Relaxed crystal structures

HgPt3O6 (Cmmm), relaxed in r2SCAN:
{"group": "Cmmm", "cell": {"a": 7.284, "b": 10.356, "c": 3.165}, "sites": [["Hg", "2a", 0, 0, 0], ["Pt", "2b", 0.5, 0, 0], ["Pt", "4f", 0.25, 0.25, 0.5], ["O", "4j", 0, 0.1694, 0.5], ["O", "8p", 0.2025, 0.3694, 0]]}

Hg2WO4 (C2/c), relaxed in r2SCAN:
{"group": "C2/c", "cell": {"a": 8.793, "b": 11.67, "c": 4.934, "beta": 114.98}, "sites": [["Hg", "8f", 0.3584, 0.1109, 0.0215], ["W", "4e", 0, 0.0981, 0.25], ["O", "8f", 0.1328, 0.0486, 0.6496], ["O", "8f", 0.1426, 0.1925, 0.2018]]}

HgCrO4 (Cmcm), relaxed in r2SCAN:
{"group": "Cmcm", "cell": {"a": 5.732, "b": 8.801, "c": 7.13}, "sites": [["Hg", "4a", 0, 0, 0], ["Cr", "4c", 0, 0.3631, 0.25], ["O", "8f", 0, 0.2591, 0.0635], ["O", "8g", 0.2405, 0.4722, 0.25]]}

LiHgReO4 (F-43m), relaxed in r2SCAN:
{"group": "F-43m", "cell": {"a": 8.504}, "sites": [["Re", "4a", 0, 0, 0], ["Li", "4c", 0.25, 0.25, 0.25], ["Hg", "4d", 0.75, 0.75, 0.75], ["O", "16e", 0.1173, 0.1173, 0.1173]]}

Li3Hg2Re3O12 (I-4m2), relaxed in r2SCAN:
{"group": "I-4m2", "cell": {"a": 5.977, "c": 25.355}, "sites": [["Re", "2a", 0, 0, 0], ["Re", "4e", 0, 0, 0.3335], ["Li", "2d", 0, 0.5, 0.75], ["Li", "4f", 0, 0.5, 0.0833], ["Hg", "4e", 0, 0, 0.1669], ["O", "8i", 0.2353, 0, 0.9606], ["O", "8i", 0.2357, 0, 0.2942], ["O", "8i", 0.2362, 0, 0.6274]]}

HgMoO4 (I-4), relaxed in r2SCAN:
{"group": "I-4", "cell": {"a": 6.592, "c": 5.274}, "sites": [["Mo", "2a", 0, 0, 0], ["Hg", "2c", 0, 0.5, 0.25], ["O", "8g", 0.116, 0.1878, 0.1916]]}

MgHgMoO4 (F-43m), relaxed in r2SCAN:
{"group": "F-43m", "cell": {"a": 8.554}, "sites": [["Mo", "4a", 0, 0, 0], ["Mg", "4c", 0.25, 0.25, 0.25], ["Hg", "4b", 0.5, 0.5, 0.5], ["O", "16e", 0.1188, 0.1188, 0.1188]]}

HgZnMoO4 (F-43m), relaxed in r2SCAN:
{"group": "F-43m", "cell": {"a": 8.506}, "sites": [["Mo", "4a", 0, 0, 0], ["Zn", "4c", 0.25, 0.25, 0.25], ["Hg", "4b", 0.5, 0.5, 0.5], ["O", "16e", 0.1195, 0.1195, 0.1195]]}

CuHgReO4 (F-43m), relaxed in r2SCAN:
{"group": "F-43m", "cell": {"a": 8.529}, "sites": [["Re", "4a", 0, 0, 0], ["Cu", "4c", 0.25, 0.25, 0.25], ["Hg", "4b", 0.5, 0.5, 0.5], ["O", "16e", 0.1178, 0.1178, 0.1178]]}

HgAsO3 (P-31m), relaxed in r2SCAN:
{"group": "P-31m", "cell": {"a": 4.862, "c": 7.676}, "sites": [["Hg", "2e", 0, 0, 0.1665], ["As", "2d", "1/3", "2/3", 0.5], ["O", "6k", 0.3783, 0, 0.3664]]}
